Relaxed structures: F-43m BN(100) on P43212 ZnP2(001)

4 cells of BN(100) on 1 of ZnP2(001), with [011] along [100]; the film is strained by −1.4% and −1.4% in the plane and +0.7% along its normal. The learned potential PET-MAD placed the film on the substrate, for up to three pairs of terminations. DFT then relaxed up to 6 Å on each side of the interface, with the rest of the substrate held and the rest of the film rigid, and the same atoms of each slab alone.

The interface (32 B, 32 N, 16 P and 8 Zn atoms), relaxed in r2SCAN+rVV10:
88
Lattice="5.0366 0 0 0 5.0366 0 0 0 46.08" pbc="T T F"
P 3.63 1.012 7.13
Zn 2.032 4.403 7.537
P 0.034 0.035 8.525
P 2.632 2.392 8.479
P 0.971 1.59 9.723
Zn 4.339 3.268 9.869
Zn 1.743 0.681 11.722
P 3.431 4.037 11.876
P 2.56 2.422 13.105
P 4.995 4.94 13.07
P 4.124 1.519 14.299
Zn 0.775 3.2 14.453
Zn 3.2 0.775 16.314
P 1.519 4.124 16.468
P 2.422 2.56 17.662
P 4.94 4.995 17.696
P 4.035 3.44 18.901
Zn 0.669 1.752 19.026
Zn 3.278 4.387 20.904
P 1.542 0.978 21.035
P 2.414 2.62 22.204
P 5.016 0.172 22.321
P 0.841 3.48 23.35
Zn 4.128 2.036 23.656
B 1.489 3.423 25.229
B 4.077 0.692 25.483
N 4.073 1.993 25.796
N 1.57 2.16 25.845
N 4.097 4.494 25.905
N 1.591 4.608 25.933
B 0.358 2.072 26.753
B 2.774 2.079 26.755
B 0.356 4.575 26.803
B 2.797 4.564 26.809
N 0.322 0.816 27.687
N 2.824 0.815 27.691
N 0.304 3.313 27.701
N 2.844 3.311 27.707
B 1.574 0.81 28.603
B 4.09 0.815 28.597
B 1.574 3.314 28.607
B 4.092 3.318 28.605
N 1.573 2.064 29.51
N 4.092 2.064 29.51
N 1.573 4.582 29.51
N 4.092 4.582 29.51
B 0.314 2.064 30.418
B 2.833 2.064 30.418
B 0.314 4.582 30.418
B 2.833 4.582 30.418
N 0.314 0.805 31.327
N 2.833 0.805 31.327
N 0.314 3.323 31.327
N 2.833 3.323 31.327
B 1.573 0.805 32.236
B 4.092 0.805 32.236
B 1.573 3.323 32.236
B 4.092 3.323 32.236
N 1.573 2.064 33.145
N 4.092 2.064 33.145
N 1.573 4.582 33.145
N 4.092 4.582 33.145
B 0.314 2.064 34.053
B 2.833 2.064 34.053
B 0.314 4.582 34.053
B 2.833 4.582 34.053
N 0.314 0.805 34.962
N 2.833 0.805 34.962
N 0.314 3.323 34.962
N 2.833 3.323 34.962
B 1.573 0.805 35.858
B 4.092 0.806 35.858
B 1.573 3.324 35.858
B 4.092 3.324 35.858
N 1.573 2.075 36.77
N 4.091 2.053 36.77
N 1.573 4.571 36.77
N 4.091 4.593 36.77
B 0.315 2.065 37.682
B 2.833 2.063 37.682
B 0.314 4.582 37.682
B 2.833 4.583 37.682
N 0.312 0.804 38.597
N 2.835 0.803 38.594
N 0.317 3.321 38.594
N 2.831 3.322 38.597
B 1.575 0.802 38.989
B 4.093 3.321 38.989

The strained slab of F-43m BN(100) alone (32 B and 32 N atoms), relaxed in r2SCAN+rVV10:
64
Lattice="5.0366 0 0 0 5.0366 0 0 0 26.88" pbc="T T F"
B 4.077 0.848 6.658
B 1.559 3.367 6.658
N 1.559 2.111 7.071
N 4.077 2.104 7.071
N 1.559 4.623 7.071
N 4.077 4.629 7.072
B 0.299 2.107 7.982
B 2.818 2.107 7.983
B 0.3 4.626 7.983
B 2.818 4.626 7.982
N 0.311 0.848 8.9
N 2.807 0.848 8.9
N 0.288 3.366 8.9
N 2.829 3.367 8.9
B 1.559 0.848 9.808
B 4.077 0.848 9.806
B 1.559 3.366 9.806
B 4.077 3.366 9.808
N 1.559 2.107 10.714
N 4.078 2.107 10.714
N 1.559 4.625 10.714
N 4.078 4.625 10.714
B 0.3 2.107 11.622
B 2.818 2.107 11.622
B 0.3 4.625 11.622
B 2.818 4.625 11.622
N 0.3 0.848 12.531
N 2.818 0.848 12.531
N 0.3 3.366 12.531
N 2.818 3.366 12.531
B 1.559 0.848 13.44
B 4.078 0.848 13.44
B 1.559 3.366 13.44
B 4.078 3.366 13.44
N 1.559 2.107 14.349
N 4.078 2.107 14.349
N 1.559 4.625 14.349
N 4.078 4.625 14.349
B 0.3 2.107 15.257
B 2.818 2.107 15.257
B 0.3 4.625 15.257
B 2.818 4.625 15.257
N 0.3 0.848 16.166
N 2.818 0.848 16.166
N 0.3 3.366 16.166
N 2.818 3.366 16.166
B 1.56 0.848 17.062
B 4.078 0.848 17.062
B 1.56 3.367 17.062
B 4.078 3.366 17.062
N 1.559 2.117 17.974
N 4.077 2.096 17.974
N 1.559 4.614 17.974
N 4.077 4.636 17.974
B 0.301 2.107 18.886
B 2.818 2.106 18.886
B 0.3 4.625 18.886
B 2.819 4.626 18.886
N 0.298 0.846 19.801
N 2.821 0.846 19.798
N 0.303 3.364 19.798
N 2.817 3.365 19.801
B 1.561 0.845 20.193
B 4.079 3.363 20.193

The strained slab of F-43m BN(100) alone (32 B and 32 N atoms), relaxed in r2SCAN+rVV10:
64
Lattice="5.0366 0 0 0 5.0366 0 0 0 28" pbc="T T F"
N 3.738 1.06 6.758
N 1.22 3.578 6.758
B 2.752 1.06 7.689
B 4.725 1.06 7.689
B 0.234 3.578 7.689
B 2.207 3.578 7.689
N 2.479 2.319 8.542
N 4.998 2.319 8.542
N 2.479 4.837 8.542
N 4.998 4.837 8.542
B 1.22 2.303 9.461
B 3.739 2.334 9.461
B 3.738 4.822 9.461
B 1.22 4.852 9.461
N 1.22 1.059 10.369
N 3.739 1.06 10.365
N 1.22 3.578 10.365
N 3.738 3.578 10.369
B 2.479 1.06 11.274
B 4.998 1.06 11.274
B 2.479 3.578 11.274
B 4.998 3.578 11.274
N 2.479 2.319 12.182
N 4.998 2.319 12.182
N 2.479 4.837 12.182
N 4.998 4.837 12.182
B 1.22 2.319 13.091
B 3.739 2.319 13.091
B 1.22 4.837 13.091
B 3.739 4.837 13.091
N 1.22 1.06 14
N 3.739 1.06 14
N 1.22 3.578 14
N 3.739 3.578 14
B 2.479 1.06 14.909
B 4.998 1.06 14.909
B 2.479 3.578 14.909
B 4.998 3.578 14.909
N 2.479 2.319 15.817
N 4.998 2.319 15.817
N 2.479 4.837 15.817
N 4.998 4.837 15.817
B 1.22 2.319 16.726
B 3.739 2.319 16.726
B 1.22 4.837 16.726
B 3.739 4.837 16.726
N 1.221 1.059 17.64
N 3.739 1.059 17.631
N 1.221 3.577 17.631
N 3.74 3.577 17.64
B 2.499 1.059 18.527
B 4.98 1.06 18.527
B 2.462 3.578 18.527
B 5.018 3.577 18.527
N 2.48 2.318 19.457
N 4.998 2.317 19.456
N 2.48 4.836 19.456
N 4.998 4.836 19.457
B 1.221 0.071 20.291
B 1.221 2.043 20.292
B 3.74 2.589 20.291
B 3.74 4.562 20.292
N 1.223 1.057 21.253
N 3.741 3.576 21.253
